Relaxed structures: Fm-3m Pt(111) on P63/mmc Er(0001)

7 cells of Pt(111) on 4 of Er(0001), with [3-1-2] along [11-20]; the film is strained by −3.1% and −3.1% in the plane and +4.3% along its normal. The learned potential PET-MAD placed the film on the substrate, for up to three pairs of terminations. DFT then relaxed up to 6 Å on each side of the interface, with the rest of the substrate held and the rest of the film rigid, and the same atoms of each slab alone.

The strained slab of Fm-3m Pt(111) alone (Pt42), relaxed in r2SCAN+rVV10:
42
Lattice="7.1369 0 0 -3.5685 6.1808 0 0 0 25.6" pbc="T T F"
Pt 3.284 0.659 6.866
Pt 5.834 1.542 6.866
Pt 1.245 2.425 6.866
Pt 3.794 3.307 6.866
Pt -0.794 4.191 6.866
Pt 1.755 5.073 6.866
Pt -2.833 5.956 6.866
Pt 6.687 0.477 9.27
Pt 2.099 1.359 9.27
Pt 4.648 2.242 9.27
Pt 0.06 3.125 9.27
Pt 2.609 4.008 9.27
Pt -1.979 4.891 9.27
Pt 0.569 5.774 9.27
Pt 3.037 0.391 11.637
Pt 5.586 1.274 11.637
Pt 0.997 2.157 11.637
Pt 3.546 3.04 11.637
Pt -1.042 3.923 11.637
Pt 1.507 4.806 11.637
Pt -3.081 5.689 11.637
Pt 6.435 0.194 14.011
Pt 1.847 1.076 14.011
Pt 4.396 1.959 14.011
Pt -0.192 2.842 14.011
Pt 2.357 3.725 14.011
Pt -2.231 4.608 14.011
Pt 0.318 5.491 14.011
Pt 4.909 0.484 16.364
Pt 0.321 1.367 16.364
Pt 2.87 2.25 16.364
Pt -1.718 3.133 16.364
Pt 0.831 4.016 16.364
Pt 3.38 4.899 16.364
Pt -1.208 5.782 16.364
Pt 3.377 0.776 18.762
Pt 5.926 1.659 18.762
Pt 1.338 2.542 18.762
Pt 3.887 3.425 18.762
Pt -0.701 4.308 18.762
Pt 1.848 5.191 18.762
Pt -2.74 6.074 18.762
